Relaxed structures: Pm-3m BaMoO3(100) on Fm-3m NbN(100)

5 cells of BaMoO3(100) on 8 of NbN(100), with [02-1] along [001]; the film is strained by −2.2% and −2.2% in the plane and +1.9% along its normal. The learned potential PET-MAD placed the film on the substrate, for up to three pairs of terminations. DFT then relaxed up to 6 Å on each side of the interface, with the rest of the substrate held and the rest of the film rigid, and the same atoms of each slab alone.

The interface (15 Ba, 15 Mo, 48 N, 48 Nb and 45 O atoms), relaxed in r2SCAN+rVV10:
171
Lattice="6.2286 6.2286 0 -6.2286 6.2286 0 0 0 38.4" pbc="T T F"
N -3.106 3.116 7.305
N 0.008 3.116 7.305
N -6.221 6.23 7.305
N -3.106 6.23 7.305
N 0.008 6.23 7.305
N 3.122 6.23 7.305
N -3.106 9.345 7.305
N 0.008 9.345 7.305
Nb -1.551 1.558 7.58
Nb -4.666 4.672 7.58
Nb -1.551 4.672 7.58
Nb 1.563 4.672 7.58
Nb -4.666 7.786 7.58
Nb -1.551 7.786 7.58
Nb 1.563 7.786 7.58
Nb -1.551 10.9 7.58
Nb 0.001 0.001 9.503
Nb -3.113 3.116 9.503
Nb 0.001 3.116 9.503
Nb 3.115 3.116 9.503
Nb -3.113 6.23 9.503
Nb 0.001 6.23 9.503
Nb 3.115 6.23 9.503
Nb 0.001 9.344 9.503
N -1.556 1.559 9.691
N 1.558 1.559 9.691
N -4.67 4.673 9.691
N -1.556 4.673 9.691
N 1.558 4.673 9.691
N 4.673 4.673 9.691
N -1.556 7.788 9.691
N 1.558 7.788 9.691
N 0 0 11.856
Nb -1.557 1.557 11.856
Nb 1.557 1.557 11.856
N -3.114 3.114 11.856
N 0 3.114 11.856
N 3.114 3.114 11.856
Nb -4.671 4.671 11.856
Nb -1.557 4.671 11.856
Nb 1.557 4.671 11.856
Nb 4.671 4.671 11.856
N -3.114 6.229 11.856
N 0 6.229 11.856
N 3.114 6.229 11.856
Nb -1.557 7.786 11.856
Nb 1.557 7.786 11.856
N 0 9.343 11.856
N 1.389 10.903 13.934
N -1.523 1.76 14.033
Nb 0.223 3.131 14.014
N -1.338 4.673 14.015
Nb 6.015 6.223 13.991
Nb 3.318 6.254 13.966
N -4.666 7.577 13.957
N -1.742 7.795 14.017
N 1.751 7.803 13.959
Nb -0.003 9.156 14.032
N -1.57 10.71 14.005
Nb 2.897 3.123 14.052
Nb -3.081 3.3 14.052
N 1.577 4.865 14.12
Nb -3.082 6.046 14.097
Nb 0.021 6.399 14.137
Nb 1.533 1.644 16.096
Nb -4.529 4.662 16.054
N -6.094 6.181 16.096
N 3.026 6.297 16.138
Nb 1.445 7.802 16.096
Nb -1.604 4.749 16.157
Nb 4.661 4.813 16.166
Nb -1.459 7.745 16.166
Nb 4.705 7.694 16.188
N -0.025 9.423 16.241
N -3.061 3.062 16.257
N -0.044 3.149 16.298
N -3.125 6.319 16.332
N -3.062 9.347 16.285
Nb 1.573 4.664 16.384
N 0.025 6.207 16.459
Nb -0.106 0.138 18.232
N -4.667 4.668 18.195
N -4.658 7.746 18.248
N 1.557 7.859 18.225
Nb 3.111 6.107 18.295
N -1.565 1.607 18.374
N 4.646 4.687 18.385
N -1.5 4.769 18.389
Nb -3.057 3.08 18.465
Nb 0.086 3.15 18.505
N -1.538 7.811 18.477
Nb -3.16 9.289 18.531
Nb -0.005 9.53 18.47
Nb -3.255 6.047 18.565
N 1.515 4.731 18.71
Nb 0.121 6.57 18.889
Mo -2.076 4.581 20.421
Mo -0.815 8.314 20.546
O 0.052 10.21 20.542
O -0.302 3.724 20.614
O -3.763 5.637 20.605
O -2.659 9.07 20.616
O 3.216 9.051 20.571
Mo 1.669 3.517 20.681
O -1.133 6.316 20.684
O 1.03 7.467 20.749
Mo -5.717 6.015 20.798
O 1.092 1.582 20.903
O 4.82 6.573 20.927
Mo 2.973 7.096 20.851
O 2.364 5.237 21.126
Ba 1.67 9.598 22.741
Ba -0.794 2.183 22.808
O -2.098 4.575 22.772
Ba 4.23 4.564 22.77
Ba 0.392 5.836 22.818
Ba -3.22 7.13 22.754
O -0.786 8.373 22.768
O 1.691 3.337 22.879
O -5.788 5.817 22.897
O 2.927 7.119 22.919
O 1.072 1.496 24.908
O -2.684 2.74 24.912
Mo 1.696 3.353 24.895
O -0.186 3.982 24.901
Mo -2.062 4.606 24.887
O -3.92 5.234 24.891
O 2.319 5.215 24.914
Mo -5.788 5.85 24.899
O -1.433 6.474 24.882
O 4.806 6.471 24.916
Mo 2.933 7.091 24.91
O 1.064 7.712 24.901
Mo -0.794 8.343 24.894
O -2.662 8.963 24.896
O -0.171 10.203 24.914
O 1.691 3.36 26.949
O -2.046 4.606 26.949
O -5.783 5.851 26.949
O 2.937 7.097 26.949
O -0.8 8.343 26.949
Ba -0.803 2.111 26.959
Ba 4.18 4.603 26.959
Ba 0.443 5.848 26.959
Ba -3.295 7.094 26.959
Ba 1.688 9.586 26.959
O 1.07 1.488 29.04
O -2.667 2.734 29.04
Mo 1.691 3.358 29.02
O -0.178 3.98 29.038
Mo -2.046 4.604 29.02
O -3.915 5.226 29.038
O 2.316 5.225 29.04
Mo -5.783 5.849 29.02
O -1.421 6.471 29.04
O 4.805 6.471 29.038
Mo 2.937 7.095 29.02
O 1.068 7.717 29.038
Mo -0.8 8.341 29.02
O -2.669 8.963 29.038
O -0.176 10.208 29.04
Ba -0.8 2.113 31.029
Ba 4.183 4.604 31.029
Ba 0.446 5.85 31.029
Ba -3.291 7.096 31.029
Ba 1.692 9.587 31.029
O 1.692 3.356 31.073
O -2.045 4.601 31.073
O -5.782 5.847 31.073
O 2.938 7.093 31.073
O -0.799 8.339 31.073

The strained slab of Pm-3m BaMoO3(100) alone (15 Ba, 15 Mo and 45 O atoms), relaxed in r2SCAN+rVV10:
75
Lattice="6.2286 6.2286 0 -6.2286 6.2286 0 0 0 24" pbc="T T F"
O 1.097 1.349 6.854
Mo 1.72 3.216 6.934
O -0.148 3.839 6.854
Mo -2.017 4.462 6.934
O -3.885 5.085 6.854
O 2.343 5.086 6.854
O -1.395 6.331 6.854
O 4.835 6.331 6.854
Mo 2.966 6.953 6.934
O 1.098 7.576 6.854
Mo -0.771 8.199 6.934
O -2.639 8.822 6.854
O 3.588 8.823 6.854
O -0.149 10.069 6.854
Mo 0.474 11.936 6.934
Ba -0.772 1.971 8.847
Ba 4.211 4.462 8.847
Ba 0.474 5.708 8.847
Ba -3.263 6.954 8.847
Ba 1.72 9.445 8.847
O 1.72 3.216 8.91
O -2.017 4.462 8.91
O 2.966 6.953 8.91
O -0.771 8.199 8.91
O 0.474 11.936 8.91
O 1.096 1.348 10.964
Mo 1.72 3.216 10.979
O -0.148 3.839 10.964
Mo -2.017 4.462 10.979
O -3.885 5.085 10.964
O 2.342 5.085 10.964
O -1.395 6.331 10.964
O 4.835 6.33 10.964
Mo 2.966 6.954 10.979
O 1.097 7.576 10.964
Mo -0.771 8.199 10.979
O -2.64 8.822 10.964
O 3.588 8.823 10.964
O -0.149 10.068 10.964
Mo 0.475 11.936 10.979
Ba -0.774 1.969 13.015
O 1.721 3.218 13.004
O -2.016 4.464 13.004
Ba 4.209 4.461 13.015
Ba 0.472 5.707 13.015
Ba -3.265 6.952 13.015
O 2.967 6.955 13.004
O -0.77 8.201 13.004
Ba 1.718 9.444 13.015
O 0.475 11.938 13.004
O 1.1 1.346 15.096
Mo 1.721 3.216 15.075
O -0.148 3.838 15.094
Mo -2.017 4.462 15.075
O -3.885 5.084 15.094
O 2.345 5.083 15.096
O -1.392 6.329 15.096
O 4.835 6.329 15.094
Mo 2.966 6.953 15.075
O 1.098 7.575 15.094
Mo -0.771 8.199 15.075
O -2.639 8.821 15.094
O 3.591 8.82 15.096
O -0.146 10.066 15.096
Mo 0.475 11.936 15.075
Ba -0.77 1.971 17.084
O 1.722 3.214 17.129
O -2.015 4.459 17.129
Ba 4.213 4.462 17.084
Ba 0.476 5.708 17.084
Ba -3.262 6.954 17.084
O 2.968 6.951 17.129
O -0.769 8.197 17.129
Ba 1.721 9.445 17.084
O 0.476 11.934 17.129

The interface (15 Ba, 15 Mo, 48 N, 48 Nb and 45 O atoms), relaxed in r2SCAN+rVV10:
171
Lattice="6.2286 6.2286 0 -6.2286 6.2286 0 0 0 38.4" pbc="T T F"
N -3.106 3.116 6.907
N 0.008 3.116 6.907
N -6.221 6.23 6.907
N -3.106 6.23 6.907
N 0.008 6.23 6.907
N 3.122 6.23 6.907
N -3.106 9.345 6.907
N 0.008 9.345 6.907
Nb -1.551 1.558 7.182
Nb -4.666 4.672 7.182
Nb -1.551 4.672 7.182
Nb 1.563 4.672 7.182
Nb -4.666 7.786 7.182
Nb -1.551 7.786 7.182
Nb 1.563 7.786 7.182
Nb -1.551 10.9 7.182
Nb 0.001 0.001 9.104
Nb -3.113 3.116 9.104
Nb 0.001 3.116 9.104
Nb 3.115 3.116 9.104
Nb -3.113 6.23 9.104
Nb 0.001 6.23 9.104
Nb 3.115 6.23 9.104
Nb 0.001 9.344 9.104
N -1.556 1.559 9.292
N 1.558 1.559 9.292
N -4.67 4.673 9.292
N -1.556 4.673 9.292
N 1.558 4.673 9.292
N 4.673 4.673 9.292
N -1.556 7.788 9.292
N 1.558 7.788 9.292
N 0 0 11.458
Nb -1.557 1.557 11.458
Nb 1.557 1.557 11.458
N -3.114 3.114 11.458
N 0 3.114 11.458
N 3.114 3.114 11.458
Nb -4.671 4.671 11.458
Nb -1.557 4.671 11.458
Nb 1.557 4.671 11.458
Nb 4.671 4.671 11.458
N -3.114 6.229 11.458
N 0 6.229 11.458
N 3.114 6.229 11.458
Nb -1.557 7.786 11.458
Nb 1.557 7.786 11.458
N 0 9.343 11.458
Nb 0.276 2.858 13.538
Nb 3.373 5.945 13.53
Nb -2.822 5.958 13.526
Nb 0.275 5.958 13.53
Nb -2.835 9.072 13.527
Nb 0.275 9.065 13.525
Nb 3.372 9.07 13.536
Nb 0.266 12.174 13.526
N -1.3 1.299 13.711
N -4.41 4.414 13.72
N -1.291 4.413 13.748
N -4.41 7.521 13.708
N -1.294 7.527 13.749
N -1.301 10.635 13.727
N 1.816 4.412 13.754
N 1.815 7.524 13.753
N 0.23 2.926 15.801
N -2.886 6.022 15.8
N 0.195 6.016 15.848
N 3.33 6.039 15.805
N -2.925 9.127 15.797
N 0.213 9.139 15.805
N 3.297 9.142 15.799
N 0.176 12.249 15.767
Nb -1.361 1.376 15.933
Nb -4.464 4.489 15.939
Nb -4.476 7.573 15.925
Nb -1.364 10.675 15.949
Nb -1.351 4.459 15.982
Nb 1.769 4.491 15.989
Nb -1.343 7.591 15.983
Nb 1.748 7.566 15.99
Nb -5.972 5.975 17.831
Nb 0.17 2.838 17.88
Nb -2.862 2.865 17.88
Nb 3.394 5.916 17.893
Nb -2.904 6.042 17.884
Nb -2.872 9.111 17.881
Nb 0.302 9.124 17.894
Nb 0.245 5.976 17.962
N 1.774 4.399 18.347
N -4.408 4.463 18.293
N -1.358 4.451 18.348
N 1.829 7.529 18.343
N 4.893 7.506 18.279
N -4.471 7.572 18.272
N -1.309 7.581 18.34
N -1.278 10.643 18.311
Ba 1.421 3.535 21.18
Ba -2.318 4.716 21.179
Ba 2.592 7.268 21.184
Ba -1.132 8.445 21.179
Ba 0.127 12.218 21.218
O 0.142 5.99 21.336
O -1.096 2.26 21.379
O 3.869 4.763 21.378
O -3.594 7.221 21.38
O 1.365 9.724 21.378
O 0.763 1.628 23.35
Mo -1.103 2.259 23.334
O -0.483 4.123 23.346
Mo 3.872 4.751 23.336
O 2.006 5.371 23.347
Mo 0.138 5.991 23.334
O -1.73 6.612 23.344
Mo -3.597 7.232 23.333
O 0.758 7.86 23.346
O -2.977 9.105 23.342
O 3.251 9.107 23.342
Mo 1.377 9.726 23.334
O -4.226 5.367 23.351
O 4.502 6.617 23.351
O -0.488 10.356 23.352
O -1.108 2.255 25.436
Ba 1.384 3.5 25.402
Ba -2.354 4.745 25.401
O 3.874 4.745 25.437
O 0.137 5.992 25.433
O -3.599 7.238 25.436
Ba 2.629 7.238 25.402
Ba -1.109 8.482 25.401
O 1.384 9.729 25.436
Ba 0.138 12.221 25.405
Mo -1.108 2.255 27.448
Mo 3.875 4.746 27.448
Mo 0.138 5.992 27.448
Mo -3.599 7.237 27.448
Mo 1.383 9.729 27.448
O 0.761 1.632 27.468
O -0.484 4.122 27.47
O -4.221 5.368 27.47
O 2.007 5.369 27.468
O -1.731 6.614 27.468
O 4.499 6.614 27.47
O 0.762 7.859 27.47
O -2.975 9.105 27.47
O 3.252 9.106 27.468
O -0.485 10.351 27.468
O -1.107 2.252 29.524
O 3.876 4.743 29.524
O 0.139 5.989 29.524
O -3.599 7.234 29.524
O 1.384 9.726 29.524
Ba 1.382 3.5 29.561
Ba -2.356 4.746 29.561
Ba 2.627 7.237 29.561
Ba -1.11 8.483 29.561
Ba 0.136 12.22 29.561
Mo -1.107 2.258 31.483
Mo 3.876 4.749 31.483
Mo 0.139 5.995 31.483
Mo -3.598 7.241 31.483
Mo 1.385 9.732 31.483
O 0.76 1.632 31.569
O -0.484 4.121 31.569
O -4.221 5.367 31.569
O 2.006 5.369 31.569
O -1.732 6.615 31.569
O 4.499 6.612 31.569
O 0.762 7.858 31.569
O -2.976 9.104 31.569
O 3.251 9.107 31.569
O -0.486 10.352 31.569

The strained slab of Pm-3m BaMoO3(100) alone (15 Ba, 15 Mo and 45 O atoms), relaxed in r2SCAN+rVV10:
75
Lattice="6.2286 6.2286 0 -6.2286 6.2286 0 0 0 24" pbc="T T F"
O -1.156 2.339 6.83
Ba 1.335 3.586 6.845
Ba -2.402 4.832 6.845
O 3.827 4.83 6.83
O 0.09 6.076 6.83
O -3.647 7.322 6.83
Ba 2.581 7.323 6.845
Ba -1.157 8.569 6.845
O 1.336 9.813 6.83
Ba 0.089 12.306 6.845
O 0.712 1.716 8.873
Mo -1.156 2.34 8.875
O -0.533 4.208 8.873
Mo 3.827 4.831 8.875
O -4.27 5.454 8.873
O 1.958 5.454 8.873
Mo 0.089 6.077 8.875
O -1.779 6.699 8.873
O 4.45 6.699 8.873
Mo -3.647 7.322 8.875
O 0.713 7.945 8.873
O -3.025 9.191 8.873
O 3.204 9.191 8.873
Mo 1.335 9.814 8.875
O -0.533 10.437 8.873
O -1.156 2.34 10.98
Ba 1.335 3.585 10.964
Ba -2.402 4.831 10.964
O 3.827 4.831 10.981
O 0.089 6.077 10.981
O -3.648 7.322 10.98
Ba 2.581 7.322 10.964
Ba -1.156 8.568 10.964
O 1.335 9.814 10.98
Ba 0.089 12.306 10.964
O 0.713 1.717 13.028
Mo -1.156 2.34 13.008
O -0.532 4.207 13.03
Mo 3.826 4.831 13.008
O -4.269 5.453 13.03
O 1.958 5.454 13.028
Mo 0.089 6.077 13.008
O -1.779 6.7 13.028
O 4.451 6.699 13.03
Mo -3.648 7.323 13.008
O 0.714 7.944 13.03
O -3.024 9.19 13.03
O 3.204 9.191 13.028
Mo 1.335 9.814 13.008
O -0.533 10.437 13.028
O -1.155 2.337 15.084
Ba 1.333 3.586 15.121
Ba -2.404 4.831 15.121
O 3.827 4.828 15.084
O 0.09 6.074 15.084
O -3.647 7.32 15.084
Ba 2.579 7.323 15.121
Ba -1.158 8.568 15.121
O 1.336 9.811 15.084
Ba 0.087 12.306 15.121
Mo -1.155 2.343 17.043
Mo 3.828 4.835 17.043
Mo 0.091 6.08 17.043
Mo -3.647 7.326 17.043
Mo 1.336 9.818 17.043
O 0.711 1.718 17.129
O -0.533 4.206 17.129
O -4.27 5.452 17.129
O 1.957 5.455 17.129
O -1.78 6.7 17.129
O 4.45 6.698 17.129
O 0.713 7.943 17.129
O -3.024 9.189 17.129
O 3.203 9.192 17.129
O -0.534 10.438 17.129
